Relaxed structures from a DFT study of SiH2I2 adsorbed on amorphous Al2O3 with 7.2 OH per nm²

They can include metastable forms and reference structures, such as a clean host or a free molecule. Learned potentials proposed many of the starting structures, and made any amorphous part.

A slab (Al36H16I2O61Si), relaxed in r2SCAN+rVV10 with the first 52 atoms held:
116
Lattice="10.3634 0 0 -0.0736 10.699 0 0 0 33" pbc="T T F"
H 0.559 4.656 5
H 9.607 0.713 5.199
H 5.632 10.403 5.731
O 0.467 5.129 5.829
O 9.748 10.666 5.761
H 9.216 6.821 6.071
O 5.081 10.394 6.52
H 5.85 3.325 6.611
H 1.074 0.032 6.696
O 8.667 6.339 6.703
O 9.895 2.857 6.856
O 7.309 9.059 6.923
O 7.394 1.112 7.008
O 5.21 2.731 7.013
O 2.407 3.369 7.13
Al 9.449 4.684 7.081
Al 1.776 5.05 7.104
O 2.843 6.349 7.106
Al 8.641 10.293 7.097
O 1.708 0.529 7.281
Al 1.059 2.227 7.485
Al 5.694 1.061 7.626
O 7.882 4.029 7.639
O 9.609 8.793 7.656
Al 5.698 9.097 7.78
Al 8.473 2.212 7.85
Al 8.071 7.673 7.858
O 3.776 9.044 8.201
Al 3.864 3.176 8.336
O 0.419 4.942 8.326
O 9.387 0.712 8.424
Al 3.141 7.388 8.432
O 4.031 1.361 8.509
O 6.329 7.542 8.528
Al 2.936 10.63 8.5
O 5.972 10.427 8.972
Al 6.879 4.149 9.114
O 0.801 2.328 9.245
O 5.134 4.168 9.174
Al 10.305 8.272 9.16
O 1.593 7.613 9.329
O 9.011 7.104 9.36
O 7.605 2.534 9.503
O 2.728 4.054 9.619
Al 0.226 0.58 9.739
O 4.096 6.629 9.674
Al 0.954 4.024 9.782
O 1.936 10.629 9.955
O 7.274 5.504 10.122
Al 5.875 6.843 10.183
O 9.971 9.604 10.252
Al 4.009 4.947 10.604
Al 5.884 10.116 10.639
Al 8.896 5.935 10.707
O 10.061 4.549 10.955
Al 8.011 1.803 11.085
Al 1.988 7.276 11.082
O 9.731 1.307 11.207
O 6.363 8.443 11.187
O 4.384 10.539 11.488
O 6.892 0.538 11.571
O 2.468 5.648 11.566
O 5.237 5.968 11.616
O 0.267 7.416 11.664
Al 2.551 10.383 11.697
O 4.483 3.603 11.801
Al 10.094 9.123 11.899
O 2.74 8.527 12.071
O 7.63 3.085 12.216
O 2.285 1.442 12.306
O 8.613 5.911 12.518
O 0.885 10.224 12.526
Al 0.378 1.202 12.715
Al 3.505 2.545 12.793
Al 6.008 3.343 12.789
Al 9.685 4.353 12.822
Al 7.063 8.505 12.863
O 8.809 8.599 12.945
Al 5.334 0.216 13.045
Al 2.25 5.419 13.303
Al 5.131 6.152 13.32
O 0.151 2.863 13.36
O 5.069 1.908 13.453
Al 9.945 7.04 13.469
O 0.544 5.501 13.554
H 1.62 3.349 13.823
O 2.564 3.718 13.789
O 6.489 7.147 13.799
O 6.598 9.975 13.781
O 6.034 4.72 13.916
O 3.497 6.563 13.868
O 3.826 10.019 13.886
O 9.419 0.793 13.97
Al 2.827 8.362 13.972
Al 7.633 5.641 14.109
O 0.97 8.021 14.169
O 8.63 4.16 14.391
Al 9.123 2.477 14.635
Al 7.999 10.612 14.706
H 3.769 10.365 14.806
O 8.844 6.751 14.947
H 0.925 8.187 15.126
H 1.67 1.312 15.203
O 7.623 1.576 15.325
H 8.559 7.604 15.35
O 2.789 8.475 15.726
H 6.816 1.825 15.8
O 8.377 9.348 15.823
O 10.207 2.554 16.156
H 3.405 8.937 16.296
Si 1.427 1.812 16.566
H 8.946 9.549 16.572
I 4.315 1.048 16.845
H 9.958 3.257 16.768
H 1.982 3.021 17.185
I 0.693 0.084 18.137

A slab (Al36H16I2O61Si), relaxed in r2SCAN+rVV10 with the first 52 atoms held:
116
Lattice="10.3634 0 0 -0.0736 10.699 0 0 0 33" pbc="T T F"
H 0.559 4.656 5
H 9.607 0.713 5.199
H 5.632 10.403 5.731
O 0.467 5.129 5.829
O 9.748 10.666 5.761
H 9.216 6.821 6.071
O 5.081 10.394 6.52
H 5.85 3.325 6.611
H 1.074 0.032 6.696
O 8.667 6.339 6.703
O 9.895 2.857 6.856
O 7.309 9.059 6.923
O 7.394 1.112 7.008
O 5.21 2.731 7.013
O 2.407 3.369 7.13
Al 9.449 4.684 7.081
Al 1.776 5.05 7.104
O 2.843 6.349 7.106
Al 8.641 10.293 7.097
O 1.708 0.529 7.281
Al 1.059 2.227 7.485
Al 5.694 1.061 7.626
O 7.882 4.029 7.639
O 9.609 8.793 7.656
Al 5.698 9.097 7.78
Al 8.473 2.212 7.85
Al 8.071 7.673 7.858
O 3.776 9.044 8.201
Al 3.864 3.176 8.336
O 0.419 4.942 8.326
O 9.387 0.712 8.424
Al 3.141 7.388 8.432
O 4.031 1.361 8.509
O 6.329 7.542 8.528
Al 2.936 10.63 8.5
O 5.972 10.427 8.972
Al 6.879 4.149 9.114
O 0.801 2.328 9.245
O 5.134 4.168 9.174
Al 10.305 8.272 9.16
O 1.593 7.613 9.329
O 9.011 7.104 9.36
O 7.605 2.534 9.503
O 2.728 4.054 9.619
Al 0.226 0.58 9.739
O 4.096 6.629 9.674
Al 0.954 4.024 9.782
O 1.936 10.629 9.955
O 7.274 5.504 10.122
Al 5.875 6.843 10.183
O 9.971 9.604 10.252
Al 4.009 4.947 10.604
Al 5.889 10.119 10.643
Al 8.896 5.934 10.706
O 10.058 4.545 10.956
Al 8.018 1.801 11.081
Al 1.984 7.278 11.085
O 9.738 1.309 11.206
O 6.366 8.439 11.184
O 4.385 10.53 11.499
O 6.911 0.534 11.558
O 2.466 5.652 11.563
O 5.234 5.968 11.617
O 0.259 7.417 11.667
Al 2.545 10.372 11.697
O 4.506 3.59 11.775
Al 10.083 9.123 11.901
O 2.735 8.523 12.08
O 7.647 3.077 12.227
O 2.281 1.43 12.296
O 8.608 5.91 12.518
O 0.88 10.216 12.529
Al 0.378 1.194 12.715
Al 3.511 2.535 12.75
Al 6.015 3.33 12.788
Al 9.677 4.344 12.822
Al 7.056 8.497 12.862
O 8.805 8.61 12.967
Al 5.301 0.201 13.07
Al 2.244 5.419 13.301
Al 5.126 6.145 13.32
O 5.061 1.902 13.444
O 0.141 2.852 13.376
O 0.537 5.492 13.546
Al 9.946 7.032 13.47
O 2.565 3.712 13.717
H 1.625 3.341 13.779
O 6.485 7.141 13.803
O 6.581 9.967 13.766
O 6.032 4.712 13.909
O 3.494 6.559 13.869
O 3.801 10.017 13.91
O 9.42 0.776 13.97
Al 2.821 8.353 13.989
Al 7.628 5.637 14.107
O 0.968 8.01 14.181
O 8.624 4.157 14.396
Al 9.093 2.462 14.62
Al 7.992 10.595 14.687
H 3.769 10.36 14.835
O 8.844 6.744 14.947
H 0.913 8.167 15.139
H 1.78 1.551 15.299
O 7.601 1.557 15.297
H 8.57 7.6 15.347
O 2.803 8.435 15.747
H 6.787 1.77 15.787
O 8.41 9.359 15.832
O 10.108 2.575 16.216
H 3.382 8.96 16.303
Si 1.411 2.147 16.59
H 9.816 3.347 16.722
H 8.049 9.403 16.719
I 4.5 0.929 16.886
I 2.273 4.36 17.14
H 1.301 1.258 17.75

A slab (Al36H16I2O61Si), relaxed in r2SCAN+rVV10 with the first 52 atoms held:
116
Lattice="10.3634 0 0 -0.0736 10.699 0 0 0 33" pbc="T T F"
H 0.559 4.656 5
H 9.607 0.713 5.199
H 5.632 10.403 5.731
O 0.467 5.129 5.829
O 9.748 10.666 5.761
H 9.216 6.821 6.071
O 5.081 10.394 6.52
H 5.85 3.325 6.611
H 1.074 0.032 6.696
O 8.667 6.339 6.703
O 9.895 2.857 6.856
O 7.309 9.059 6.923
O 7.394 1.112 7.008
O 5.21 2.731 7.013
O 2.407 3.369 7.13
Al 9.449 4.684 7.081
Al 1.776 5.05 7.104
O 2.843 6.349 7.106
Al 8.641 10.293 7.097
O 1.708 0.529 7.281
Al 1.059 2.227 7.485
Al 5.694 1.061 7.626
O 7.882 4.029 7.639
O 9.609 8.793 7.656
Al 5.698 9.097 7.78
Al 8.473 2.212 7.85
Al 8.071 7.673 7.858
O 3.776 9.044 8.201
Al 3.864 3.176 8.336
O 0.419 4.942 8.326
O 9.387 0.712 8.424
Al 3.141 7.388 8.432
O 4.031 1.361 8.509
O 6.329 7.542 8.528
Al 2.936 10.63 8.5
O 5.972 10.427 8.972
Al 6.879 4.149 9.114
O 0.801 2.328 9.245
O 5.134 4.168 9.174
Al 10.305 8.272 9.16
O 1.593 7.613 9.329
O 9.011 7.104 9.36
O 7.605 2.534 9.503
O 2.728 4.054 9.619
Al 0.226 0.58 9.739
O 4.096 6.629 9.674
Al 0.954 4.024 9.782
O 1.936 10.629 9.955
O 7.274 5.504 10.122
Al 5.875 6.843 10.183
O 9.971 9.604 10.252
Al 4.009 4.947 10.604
Al 5.884 10.116 10.639
Al 8.896 5.935 10.707
O 10.061 4.549 10.956
Al 8.011 1.803 11.085
Al 1.988 7.276 11.083
O 9.731 1.307 11.207
O 6.364 8.443 11.187
O 4.384 10.539 11.488
O 6.891 0.538 11.571
O 2.468 5.648 11.566
O 5.237 5.968 11.616
O 0.268 7.416 11.664
Al 2.551 10.383 11.697
O 4.483 3.603 11.801
Al 10.095 9.123 11.899
O 2.74 8.527 12.072
O 7.63 3.085 12.216
O 2.286 1.442 12.307
O 8.613 5.911 12.518
O 0.885 10.224 12.526
Al 0.378 1.202 12.715
Al 3.505 2.545 12.794
Al 6.009 3.342 12.79
Al 9.686 4.353 12.822
Al 7.064 8.505 12.864
O 8.81 8.599 12.946
Al 5.335 0.216 13.045
Al 2.25 5.419 13.304
Al 5.131 6.153 13.32
O 0.151 2.863 13.361
O 5.069 1.908 13.453
Al 9.946 7.04 13.469
O 0.544 5.501 13.555
H 1.618 3.35 13.82
O 2.563 3.719 13.789
O 6.49 7.148 13.799
O 6.599 9.975 13.781
O 6.034 4.72 13.916
O 3.497 6.564 13.869
O 3.828 10.018 13.888
O 9.419 0.793 13.971
Al 2.827 8.363 13.973
Al 7.634 5.641 14.11
O 0.971 8.021 14.169
O 8.631 4.16 14.392
Al 9.123 2.476 14.636
Al 8 10.611 14.708
H 3.773 10.363 14.808
O 8.845 6.751 14.948
H 0.925 8.19 15.125
H 1.67 1.31 15.207
O 7.625 1.575 15.329
H 8.559 7.603 15.351
O 2.788 8.474 15.727
H 6.819 1.822 15.806
O 8.379 9.347 15.824
O 10.206 2.557 16.157
H 3.4 8.94 16.298
Si 1.426 1.812 16.569
H 8.941 9.549 16.578
I 4.318 1.047 16.846
H 9.963 3.267 16.763
H 1.979 3.02 17.191
I 0.693 0.083 18.139

A slab (Al36H16I2O61Si), relaxed in r2SCAN+rVV10 with the first 52 atoms held:
116
Lattice="10.3634 0 0 -0.0736 10.699 0 0 0 33" pbc="T T F"
H 0.559 4.656 5
H 9.607 0.713 5.199
H 5.632 10.403 5.731
O 0.467 5.129 5.829
O 9.748 10.666 5.761
H 9.216 6.821 6.071
O 5.081 10.394 6.52
H 5.85 3.325 6.611
H 1.074 0.032 6.696
O 8.667 6.339 6.703
O 9.895 2.857 6.856
O 7.309 9.059 6.923
O 7.394 1.112 7.008
O 5.21 2.731 7.013
O 2.407 3.369 7.13
Al 9.449 4.684 7.081
Al 1.776 5.05 7.104
O 2.843 6.349 7.106
Al 8.641 10.293 7.097
O 1.708 0.529 7.281
Al 1.059 2.227 7.485
Al 5.694 1.061 7.626
O 7.882 4.029 7.639
O 9.609 8.793 7.656
Al 5.698 9.097 7.78
Al 8.473 2.212 7.85
Al 8.071 7.673 7.858
O 3.776 9.044 8.201
Al 3.864 3.176 8.336
O 0.419 4.942 8.326
O 9.387 0.712 8.424
Al 3.141 7.388 8.432
O 4.031 1.361 8.509
O 6.329 7.542 8.528
Al 2.936 10.63 8.5
O 5.972 10.427 8.972
Al 6.879 4.149 9.114
O 0.801 2.328 9.245
O 5.134 4.168 9.174
Al 10.305 8.272 9.16
O 1.593 7.613 9.329
O 9.011 7.104 9.36
O 7.605 2.534 9.503
O 2.728 4.054 9.619
Al 0.226 0.58 9.739
O 4.096 6.629 9.674
Al 0.954 4.024 9.782
O 1.936 10.629 9.955
O 7.274 5.504 10.122
Al 5.875 6.843 10.183
O 9.971 9.604 10.252
Al 4.009 4.947 10.604
Al 5.889 10.119 10.643
Al 8.896 5.934 10.706
O 10.058 4.545 10.956
Al 8.019 1.801 11.081
Al 1.984 7.278 11.084
O 9.739 1.309 11.207
O 6.367 8.439 11.184
O 4.385 10.531 11.498
O 6.911 0.534 11.559
O 2.466 5.652 11.563
O 5.234 5.968 11.617
O 0.259 7.418 11.667
Al 2.546 10.373 11.697
O 4.507 3.59 11.774
Al 10.084 9.123 11.901
O 2.736 8.523 12.08
O 7.648 3.077 12.227
O 2.282 1.43 12.296
O 8.609 5.911 12.518
O 0.881 10.216 12.529
Al 0.378 1.195 12.715
Al 3.512 2.535 12.749
Al 6.016 3.33 12.787
Al 9.677 4.344 12.822
Al 7.057 8.497 12.862
O 8.806 8.61 12.967
Al 5.302 0.202 13.069
Al 2.245 5.42 13.301
Al 5.126 6.146 13.32
O 5.061 1.902 13.443
O 0.142 2.852 13.376
O 0.538 5.492 13.545
Al 9.947 7.032 13.47
O 2.566 3.712 13.716
H 1.627 3.342 13.778
O 6.485 7.141 13.803
O 6.581 9.968 13.766
O 6.032 4.712 13.909
O 3.494 6.559 13.869
O 3.801 10.018 13.908
O 9.42 0.776 13.97
Al 2.822 8.354 13.989
Al 7.629 5.638 14.107
O 0.969 8.01 14.181
O 8.624 4.157 14.396
Al 9.094 2.462 14.62
Al 7.992 10.596 14.688
H 3.767 10.364 14.832
O 8.844 6.744 14.947
H 0.913 8.168 15.138
H 1.779 1.555 15.3
O 7.601 1.558 15.298
H 8.57 7.6 15.347
O 2.806 8.436 15.747
H 6.786 1.773 15.786
O 8.41 9.36 15.832
O 10.107 2.577 16.217
H 3.385 8.962 16.302
Si 1.413 2.155 16.591
H 9.81 3.343 16.727
H 8.056 9.405 16.721
I 4.492 0.943 16.882
I 2.268 4.374 17.131
H 1.305 1.271 17.755
